Relaxed structures: I-42m Cu2HgGeS4(110) on Fddd Sc2S3(001)

1 cell of Cu2HgGeS4(110) on 1 of Sc2S3(001), with [1-1-1] along [110]; the film is strained by −0.5% and −4.9% in the plane and +2.0% along its normal. The learned potential PET-MAD placed the film on the substrate, for up to three pairs of terminations. DFT then relaxed up to 6 Å on each side of the interface, with the rest of the substrate held and the rest of the film rigid, and the same atoms of each slab alone.

The interface (12 Cu, 6 Ge, 6 Hg, 48 S and 16 Sc atoms), relaxed in r2SCAN+rVV10:
88
Lattice="6.3706 0 0 2.0897 6.0181 0 0 0 60.48" pbc="T T F"
S 2.259 1.589 7.302
S 6.2 4.431 7.298
Sc 4.229 3.014 7.563
Sc 7.413 3.011 9.038
Sc 3.185 0.003 9.074
S 5.282 1.504 9.167
S 3.172 4.516 9.168
S 2.132 1.573 10.902
S 6.33 4.447 10.903
Sc 4.229 3.01 11.018
S 5.3 1.571 12.839
Sc 1.045 3.009 12.78
S 3.16 4.447 12.839
Sc 0 0 14.572
S 2.082 1.552 14.625
S 6.379 4.466 14.625
Sc 4.23 3.009 14.678
S 5.363 1.483 16.412
S 3.097 4.535 16.412
Sc 1.045 3.009 16.47
Sc 0 0 18.293
S 2.052 1.526 18.352
S 6.408 4.492 18.352
Sc 3.185 0 20.085
S 5.334 1.457 20.138
S 3.126 4.561 20.138
Sc 1.045 3.009 20.191
S 2.115 1.438 21.925
S 6.345 4.58 21.925
Sc 0 0 21.984
Sc 3.178 0.001 23.764
S 5.281 1.448 23.832
S 3.169 4.588 23.862
S 2.129 1.512 25.605
Sc 4.256 3.011 25.632
Sc 6.326 0.026 25.69
S 6.299 4.566 25.666
Sc 3.151 0.115 27.331
S 5.227 1.486 27.393
S 3.249 4.565 27.43
Cu 2.945 3.489 29.313
S 2.67 1.317 29.566
S 5.668 1.046 31.115
Ge 1.477 0.64 31.26
S 3.334 4.428 31.286
Hg 5.54 3.371 31.744
S 2.572 1.413 33.078
Cu 4.765 0.759 33.183
Cu 2.558 3.673 33.28
S 6.837 4.508 33.511
Hg 1.53 0.718 35.254
S 5.49 1.458 35.257
Ge 5.693 3.669 35.256
S 3.542 4.213 35.257
S 6.811 4.467 37.024
Cu 4.694 0.696 37.243
Cu 2.552 3.704 37.235
S 2.581 1.456 37.449
Ge 1.463 0.66 39.216
S 5.682 1.204 39.218
Hg 5.761 3.727 39.215
S 3.349 4.467 39.218
S 2.581 1.458 40.984
Cu 4.692 0.695 41.195
Cu 2.554 3.705 41.203
S 6.811 4.465 41.409
Hg 1.53 0.718 43.175
S 5.49 1.458 43.178
Ge 5.693 3.669 43.177
S 3.542 4.213 43.178
S 6.811 4.467 44.944
Cu 4.694 0.696 45.163
Cu 2.552 3.704 45.155
S 2.581 1.456 45.369
Ge 1.463 0.66 47.137
S 5.682 1.204 47.138
Hg 5.761 3.727 47.135
S 3.349 4.467 47.138
S 2.618 1.521 48.848
Cu 4.665 0.591 49.051
Cu 2.591 3.787 49.205
S 6.754 4.38 49.393
Hg 1.415 0.315 50.609
S 5.544 1.418 50.983
Ge 5.677 3.653 51.288
S 3.473 4.026 51.288
Cu 4.883 0.011 52.412
S 6.575 4.12 53.196

The strained slab of I-42m Cu2HgGeS4(110) alone (12 Cu, 6 Ge, 6 Hg and 24 S atoms), relaxed in r2SCAN+rVV10:
48
Lattice="6.3706 0 0 2.0897 6.0181 0 0 0 38.4" pbc="T T F"
S 2.346 1.123 7.202
Cu 2.744 3.038 7.98
Ge 1.455 0.657 9.11
S 5.614 1.015 9.113
S 3.421 4.438 9.405
Hg 5.654 3.326 9.774
S 2.522 1.368 11.009
Cu 4.732 0.769 11.194
Cu 2.546 3.609 11.329
S 6.857 4.522 11.54
Hg 1.532 0.715 13.257
S 5.491 1.454 13.26
Ge 5.694 3.665 13.259
S 3.543 4.21 13.26
S 6.813 4.463 15.026
Cu 4.696 0.693 15.245
Cu 2.554 3.701 15.238
S 2.583 1.452 15.452
Ge 1.464 0.656 17.219
S 5.684 1.201 17.221
Hg 5.762 3.723 17.218
S 3.351 4.463 17.221
S 2.583 1.454 18.987
Cu 4.694 0.692 19.198
Cu 2.556 3.702 19.206
S 6.813 4.461 19.412
Hg 1.532 0.715 21.178
S 5.491 1.454 21.181
Ge 5.694 3.665 21.179
S 3.543 4.21 21.181
S 6.813 4.463 22.947
Cu 4.696 0.693 23.166
Cu 2.554 3.701 23.158
S 2.583 1.452 23.372
Ge 1.464 0.656 25.14
S 5.684 1.201 25.141
Hg 5.762 3.723 25.138
S 3.351 4.463 25.141
S 2.62 1.517 26.851
Cu 4.667 0.587 27.054
Cu 2.593 3.783 27.208
S 6.755 4.376 27.396
Hg 1.417 0.311 28.612
S 5.546 1.414 28.986
Ge 5.679 3.649 29.291
S 3.474 4.022 29.291
Cu 4.885 0.007 30.415
S 6.576 4.117 31.198
